Relaxed structures from a DFT study of Mo(CH2CHCH2)Cp adsorbed on Mo(321)

They can include metastable forms and reference structures, such as a clean host or a free molecule. Learned potentials proposed many of the starting structures, and made any amorphous part.

A slab (C8H10Mo67), relaxed in rev-vdW-DF2 with the first 30 atoms held:
85
Lattice="9.9571 0 0 -1.9914 11.1768 0 0 0 25" pbc="T T F"
Mo 0 0 6
Mo 7.966 1.863 6
Mo 5.974 3.726 6
Mo 3.983 5.588 6
Mo 1.991 7.451 6
Mo 0 9.314 6
Mo 2.987 0.532 6.841
Mo 0.996 2.395 6.841
Mo 8.961 4.258 6.841
Mo 6.97 6.121 6.841
Mo 4.978 7.983 6.841
Mo 2.987 9.846 6.841
Mo 5.974 1.065 7.683
Mo 3.983 2.927 7.683
Mo 1.991 4.79 7.683
Mo 0 6.653 7.683
Mo 7.966 8.516 7.683
Mo 5.974 10.379 7.683
Mo 8.961 1.597 8.525
Mo 6.97 3.46 8.525
Mo 4.978 5.322 8.525
Mo 2.987 7.185 8.525
Mo 0.996 9.048 8.525
Mo -0.996 10.911 8.525
Mo 3.983 0.266 9.366
Mo 1.991 2.129 9.366
Mo 0 3.992 9.366
Mo 7.966 5.854 9.366
Mo 5.974 7.717 9.366
Mo 3.983 9.58 9.366
Mo 6.983 0.793 10.197
Mo 4.984 2.673 10.212
Mo 3.01 4.521 10.221
Mo 1.023 6.388 10.214
Mo -0.972 8.241 10.214
Mo 6.986 10.093 10.198
Mo 0.036 1.32 11.075
Mo 8.006 3.186 11.06
Mo 6.012 5.032 11.075
Mo 4.037 6.886 11.081
Mo 2.037 8.759 11.067
Mo 0.03 10.627 11.073
Mo 3.001 1.86 11.88
Mo 1.046 3.718 11.889
Mo -0.943 5.549 11.907
Mo 7.011 7.407 11.924
Mo 5.004 9.294 11.907
Mo 2.975 11.152 11.853
Mo 5.964 2.347 12.644
Mo 7.981 0.5 12.677
Mo 2.029 6.141 12.761
Mo 0.02 7.985 12.759
Mo 7.975 9.829 12.758
Mo 4.026 4.257 12.864
Mo 0.971 1.047 13.528
Mo 5.006 6.727 13.533
Mo 2.985 8.518 13.501
Mo 1.018 10.401 13.486
Mo 8.934 2.88 13.598
Mo 6.948 4.718 13.626
Mo 1.893 3.49 14.217
Mo 0.002 5.34 14.23
Mo 8.003 7.17 14.225
Mo 4.054 1.626 14.262
Mo 6.018 9.084 14.279
Mo 4.04 10.908 14.268
C 5.061 4.859 15.03
Mo 6.969 2.025 15.148
C 3.986 3.777 15.26
H -0.071 0.733 15.362
H 4.716 5.852 15.467
C 9.235 1.604 15.716
H 3.114 4.244 15.819
C 6.286 4.34 15.781
H 6.384 10.212 15.94
C 4.682 2.705 16.102
C 5.511 10.96 16.093
H 6.997 5.076 16.182
H -0.122 2.344 16.258
C 8.164 1.042 16.572
C 5.933 3.217 16.643
H 4.057 2.053 16.738
H 4.862 10.533 16.875
H 8.173 1.258 17.646
H 6.198 3.167 17.702

A slab (C8H10Mo67), relaxed in rev-vdW-DF2 with the first 30 atoms held:
85
Lattice="9.9571 0 0 -1.9914 11.1768 0 0 0 25" pbc="T T F"
Mo 0 0 6
Mo 7.966 1.863 6
Mo 5.974 3.726 6
Mo 3.983 5.588 6
Mo 1.991 7.451 6
Mo 0 9.314 6
Mo 2.987 0.532 6.841
Mo 0.996 2.395 6.841
Mo 8.961 4.258 6.841
Mo 6.97 6.121 6.841
Mo 4.978 7.983 6.841
Mo 2.987 9.846 6.841
Mo 5.974 1.065 7.683
Mo 3.983 2.927 7.683
Mo 1.991 4.79 7.683
Mo 0 6.653 7.683
Mo 7.966 8.516 7.683
Mo 5.974 10.379 7.683
Mo 8.961 1.597 8.525
Mo 6.97 3.46 8.525
Mo 4.978 5.322 8.525
Mo 2.987 7.185 8.525
Mo 0.996 9.048 8.525
Mo -0.996 10.911 8.525
Mo 3.983 0.266 9.366
Mo 1.991 2.129 9.366
Mo 0 3.992 9.366
Mo 7.966 5.854 9.366
Mo 5.974 7.717 9.366
Mo 3.983 9.58 9.366
Mo 6.982 0.801 10.213
Mo 4.997 2.667 10.213
Mo 3.013 4.526 10.211
Mo 1.022 6.387 10.213
Mo -0.978 8.243 10.215
Mo 6.978 10.107 10.187
Mo 0.036 1.304 11.066
Mo 8.007 3.173 11.058
Mo 6.012 5.04 11.066
Mo 4.032 6.907 11.071
Mo 2.018 8.783 11.094
Mo 0.041 10.615 11.052
Mo 4.998 0.013 11.868
Mo 2.999 1.828 11.891
Mo 1.038 3.711 11.887
Mo -0.953 5.563 11.9
Mo 6.988 7.441 11.893
Mo 4.981 9.339 11.871
Mo 7.975 0.538 12.749
Mo 7.962 9.838 12.725
Mo 6.013 2.409 12.757
Mo 4.005 4.235 12.765
Mo 2.041 6.117 12.768
Mo 0.049 7.949 12.779
Mo 0.975 1.097 13.478
Mo 8.943 2.957 13.492
Mo 6.939 4.774 13.492
Mo 5.017 6.695 13.484
Mo 3.047 8.504 13.495
Mo 0.933 10.37 13.669
Mo 1.981 3.458 14.228
Mo 0.022 5.25 14.232
Mo 3.964 1.658 14.288
Mo 8.072 7.128 14.306
Mo 6.024 9.145 14.281
Mo 3.909 10.94 14.283
Mo -1.238 9.399 15.141
C 2.385 9.491 15.717
C 0.998 10.038 15.836
H 2.549 8.405 15.855
C 3.181 0.294 16.088
C 4.602 0.566 16.315
H 5.85 9.059 16.313
C 3.326 10.462 16.296
C 6.806 9.69 16.425
H 2.384 0.901 16.52
H 7.298 6.997 16.521
H 0.315 9.486 16.545
C 8.19 7.654 16.654
H 6.544 10.689 16.79
H 4.946 1.418 16.908
H 4.118 10.205 17.001
C 7.867 9.003 17.11
H -0.975 7.138 17.205
H -1.607 9.433 17.993

A slab (C8H10Mo67), relaxed in rev-vdW-DF2 with the first 30 atoms held:
85
Lattice="9.9571 0 0 -1.9914 11.1768 0 0 0 25" pbc="T T F"
Mo 0 0 6
Mo 7.966 1.863 6
Mo 5.974 3.726 6
Mo 3.983 5.588 6
Mo 1.991 7.451 6
Mo 0 9.314 6
Mo 2.987 0.532 6.841
Mo 0.996 2.395 6.841
Mo 8.961 4.258 6.841
Mo 6.97 6.121 6.841
Mo 4.978 7.983 6.841
Mo 2.987 9.846 6.841
Mo 5.974 1.065 7.683
Mo 3.983 2.927 7.683
Mo 1.991 4.79 7.683
Mo 0 6.653 7.683
Mo 7.966 8.516 7.683
Mo 5.974 10.379 7.683
Mo 8.961 1.597 8.525
Mo 6.97 3.46 8.525
Mo 4.978 5.322 8.525
Mo 2.987 7.185 8.525
Mo 0.996 9.048 8.525
Mo -0.996 10.911 8.525
Mo 3.983 0.266 9.366
Mo 1.991 2.129 9.366
Mo 0 3.992 9.366
Mo 7.966 5.854 9.366
Mo 5.974 7.717 9.366
Mo 3.983 9.58 9.366
Mo 6.986 0.779 10.198
Mo 4.992 2.656 10.197
Mo 2.993 4.536 10.212
Mo 1.019 6.384 10.221
Mo -0.969 8.25 10.214
Mo 6.994 10.104 10.214
Mo 0.03 1.313 11.073
Mo 8.001 3.183 11.075
Mo 6.015 5.049 11.06
Mo 4.021 6.895 11.075
Mo 2.046 8.749 11.081
Mo 0.046 10.622 11.067
Mo 2.975 1.838 11.853
Mo 1.009 3.723 11.88
Mo -0.946 5.581 11.889
Mo 7.023 7.411 11.908
Mo 5.02 9.269 11.924
Mo 3.012 11.157 11.907
Mo 3.972 4.21 12.645
Mo 5.99 2.363 12.678
Mo 7.976 0.515 12.757
Mo 0.038 8.004 12.761
Mo 7.986 9.848 12.759
Mo 2.034 6.12 12.863
Mo 1.018 1.087 13.486
Mo 8.937 2.909 13.527
Mo 3.015 8.59 13.534
Mo 0.994 10.381 13.501
Mo 6.943 4.742 13.601
Mo 4.956 6.58 13.626
Mo -0.098 5.353 14.217
Mo 7.968 7.203 14.23
Mo 6.011 9.033 14.225
Mo 4.041 1.593 14.269
Mo 2.063 3.488 14.262
Mo 4.027 10.946 14.28
C 3.069 6.722 15.031
Mo 4.977 3.887 15.148
C 1.993 5.64 15.259
H 7.894 2.596 15.364
H 2.724 7.715 15.467
C 7.24 3.465 15.72
H 1.123 6.107 15.819
C 4.294 6.203 15.783
H 6.38 0.89 15.946
C 5.508 1.641 16.093
C 2.689 4.568 16.102
H 5.003 6.939 16.185
H 7.84 4.205 16.262
C 6.169 2.9 16.574
C 3.94 5.08 16.642
H 2.063 3.917 16.739
H 4.855 1.216 16.873
H 6.178 3.115 17.648
H 4.207 5.027 17.701

A slab (C8H10Mo67), relaxed in rev-vdW-DF2 with the first 30 atoms held:
85
Lattice="9.9571 0 0 -1.9914 11.1768 0 0 0 25" pbc="T T F"
Mo 0 0 6
Mo 7.966 1.863 6
Mo 5.974 3.726 6
Mo 3.983 5.588 6
Mo 1.991 7.451 6
Mo 0 9.314 6
Mo 2.987 0.532 6.841
Mo 0.996 2.395 6.841
Mo 8.961 4.258 6.841
Mo 6.97 6.121 6.841
Mo 4.978 7.983 6.841
Mo 2.987 9.846 6.841
Mo 5.974 1.065 7.683
Mo 3.983 2.927 7.683
Mo 1.991 4.79 7.683
Mo 0 6.653 7.683
Mo 7.966 8.516 7.683
Mo 5.974 10.379 7.683
Mo 8.961 1.597 8.525
Mo 6.97 3.46 8.525
Mo 4.978 5.322 8.525
Mo 2.987 7.185 8.525
Mo 0.996 9.048 8.525
Mo -0.996 10.911 8.525
Mo 3.983 0.266 9.366
Mo 1.991 2.129 9.366
Mo 0 3.992 9.366
Mo 7.966 5.854 9.366
Mo 5.974 7.717 9.366
Mo 3.983 9.58 9.366
Mo 6.994 0.792 10.213
Mo 4.996 2.655 10.209
Mo 3.005 4.52 10.213
Mo 1.003 6.386 10.211
Mo -0.974 8.238 10.214
Mo 6.993 10.113 10.218
Mo 0.04 1.311 11.068
Mo 8.011 3.169 11.067
Mo 6.006 5.047 11.078
Mo 4.026 6.895 11.08
Mo 2.029 8.75 11.073
Mo 0.044 10.612 11.057
Mo 3.031 1.856 11.886
Mo 1.02 3.695 11.903
Mo -0.974 5.581 11.887
Mo 7.015 7.453 11.881
Mo 5.019 9.28 11.909
Mo 3.031 11.14 11.902
Mo 1.998 6.069 12.718
Mo 7.97 0.527 12.771
Mo 6.009 2.386 12.754
Mo 4.02 4.248 12.788
Mo 0.043 7.987 12.843
Mo 7.986 9.867 12.759
Mo 0.949 1.055 13.495
Mo 8.977 2.941 13.501
Mo 7.001 4.806 13.462
Mo 0.994 10.478 13.474
Mo 4.909 6.62 13.589
Mo 2.965 8.438 13.58
Mo 3.981 1.559 14.223
Mo 7.829 7.186 14.208
Mo 5.931 9.044 14.227
Mo 3.982 10.892 14.217
Mo 2.046 3.397 14.274
Mo 0.09 5.335 14.277
C 0.952 8.696 14.854
C 0.012 7.564 15.205
Mo 2.892 5.647 15.298
H 1.966 8.436 15.344
H 0.617 9.647 15.384
H -0.882 7.984 15.765
H 5.407 3.916 15.934
C 0.74 6.503 16.018
C 4.661 4.517 16.451
H 0.019 5.764 16.472
H 5.616 6.542 16.509
C 4.768 5.905 16.747
H 1.227 6.977 16.878
H 3.078 3.005 16.984
C 3.418 4.041 16.971
C 3.59 6.297 17.446
C 2.763 5.139 17.591
H 3.382 7.297 17.821
H 1.801 5.092 18.094

A slab (C8H10Mo67), relaxed in rev-vdW-DF2 with the first 30 atoms held:
85
Lattice="9.9571 0 0 -1.9914 11.1768 0 0 0 25" pbc="T T F"
Mo 0 0 6
Mo 7.966 1.863 6
Mo 5.974 3.726 6
Mo 3.983 5.588 6
Mo 1.991 7.451 6
Mo 0 9.314 6
Mo 2.987 0.532 6.841
Mo 0.996 2.395 6.841
Mo 8.961 4.258 6.841
Mo 6.97 6.121 6.841
Mo 4.978 7.983 6.841
Mo 2.987 9.846 6.841
Mo 5.974 1.065 7.683
Mo 3.983 2.927 7.683
Mo 1.991 4.79 7.683
Mo 0 6.653 7.683
Mo 7.966 8.516 7.683
Mo 5.974 10.379 7.683
Mo 8.961 1.597 8.525
Mo 6.97 3.46 8.525
Mo 4.978 5.322 8.525
Mo 2.987 7.185 8.525
Mo 0.996 9.048 8.525
Mo -0.996 10.911 8.525
Mo 3.983 0.266 9.366
Mo 1.991 2.129 9.366
Mo 0 3.992 9.366
Mo 7.966 5.854 9.366
Mo 5.974 7.717 9.366
Mo 3.983 9.58 9.366
Mo 6.998 0.783 10.22
Mo 4.997 2.653 10.188
Mo 3.003 4.526 10.214
Mo 1.016 6.392 10.211
Mo -0.971 8.239 10.211
Mo 6.989 10.108 10.225
Mo 0.03 1.314 11.08
Mo 8.004 3.167 11.1
Mo 6.016 5.033 11.056
Mo 4.034 6.903 11.066
Mo 2.043 8.765 11.073
Mo 0.055 10.625 11.066
Mo 3.02 1.846 11.863
Mo 1.021 3.707 11.88
Mo -0.946 5.548 11.914
Mo 7.014 7.403 11.903
Mo 5.01 9.293 11.921
Mo 3.008 11.166 11.896
Mo 5.952 2.366 12.667
Mo 3.984 4.258 12.688
Mo 8.035 9.791 12.725
Mo 2.026 6.135 12.757
Mo 0.047 7.981 12.765
Mo 7.997 0.53 12.864
Mo 1.005 1.02 13.49
Mo 4.979 6.648 13.534
Mo 3.014 8.526 13.497
Mo 1.027 10.415 13.499
Mo 8.931 2.936 13.643
Mo 6.926 4.748 13.598
Mo 1.938 3.511 14.161
Mo 0.007 5.35 14.229
Mo 7.992 7.184 14.231
Mo 6.051 8.985 14.219
Mo 3.972 1.681 14.311
Mo 3.99 10.975 14.31
C 9.145 1.038 15.028
C 6.121 11.071 15.238
Mo 6.43 2.713 15.256
H 4.695 5.289 15.318
H 0.222 0.653 15.351
H 6.695 10.177 15.707
C 5.645 4.858 15.765
C 8.681 2.153 15.932
H 3.428 2.947 15.865
C 7.086 0.469 16.178
H 9.412 2.861 16.333
H 6.244 5.633 16.258
C 4.454 2.676 16.361
C 5.311 3.779 16.718
C 7.594 1.694 16.765
H 4.463 10.969 16.78
H 4.266 1.952 17.167
H 7.416 2.011 17.794
H 5.66 3.879 17.751

A slab (C8H10Mo67), relaxed in rev-vdW-DF2 with the first 30 atoms held:
85
Lattice="9.9571 0 0 -1.9914 11.1768 0 0 0 25" pbc="T T F"
Mo 0 0 6
Mo 7.966 1.863 6
Mo 5.974 3.726 6
Mo 3.983 5.588 6
Mo 1.991 7.451 6
Mo 0 9.314 6
Mo 2.987 0.532 6.841
Mo 0.996 2.395 6.841
Mo 8.961 4.258 6.841
Mo 6.97 6.121 6.841
Mo 4.978 7.983 6.841
Mo 2.987 9.846 6.841
Mo 5.974 1.065 7.683
Mo 3.983 2.927 7.683
Mo 1.991 4.79 7.683
Mo 0 6.653 7.683
Mo 7.966 8.516 7.683
Mo 5.974 10.379 7.683
Mo 8.961 1.597 8.525
Mo 6.97 3.46 8.525
Mo 4.978 5.322 8.525
Mo 2.987 7.185 8.525
Mo 0.996 9.048 8.525
Mo -0.996 10.911 8.525
Mo 3.983 0.266 9.366
Mo 1.991 2.129 9.366
Mo 0 3.992 9.366
Mo 7.966 5.854 9.366
Mo 5.974 7.717 9.366
Mo 3.983 9.58 9.366
Mo 6.984 0.789 10.22
Mo 4.994 2.649 10.202
Mo 2.99 4.533 10.202
Mo 1.014 6.383 10.219
Mo -0.969 8.255 10.216
Mo 6.997 10.11 10.212
Mo 0.041 1.305 11.069
Mo 8.003 3.172 11.065
Mo 6.007 5.034 11.073
Mo 4.01 6.889 11.064
Mo 2.044 8.753 11.067
Mo 0.047 10.63 11.069
Mo 5.006 0.002 11.915
Mo 2.988 1.854 11.877
Mo 1.008 3.73 11.878
Mo -0.961 5.586 11.876
Mo 7.013 7.423 11.905
Mo 5.024 9.274 11.899
Mo 3.983 4.205 12.663
Mo 7.987 0.504 12.775
Mo 6.007 2.356 12.802
Mo 2.022 6.115 12.838
Mo 0.019 8 12.756
Mo 7.984 9.845 12.761
Mo 1.043 1.091 13.492
Mo 8.986 2.932 13.47
Mo 6.942 4.755 13.531
Mo 2.997 8.605 13.51
Mo 0.977 10.389 13.468
Mo 4.939 6.6 13.614
Mo -0.164 5.333 14.217
Mo 7.927 7.178 14.235
Mo 5.998 9.029 14.225
Mo 2.044 3.503 14.269
Mo 4.019 10.839 14.284
Mo 4.094 1.614 14.38
C 2.984 6.785 14.995
Mo 4.83 4.075 15.1
C 1.918 5.697 15.232
H 2.608 7.784 15.404
H 1.021 6.17 15.749
C 4.199 6.314 15.784
H 7.107 2.586 16.146
C 2.595 4.663 16.112
C 5.073 0.733 16.183
H 4.872 7.073 16.202
H 6.107 0.292 16.329
C 6.177 3.019 16.527
C 5.032 2.15 16.609
C 3.843 5.191 16.647
H 4.351 0.098 16.715
H 1.969 4.022 16.755
H 6.318 3.749 17.335
H 4.264 2.384 17.354
H 4.143 5.107 17.695
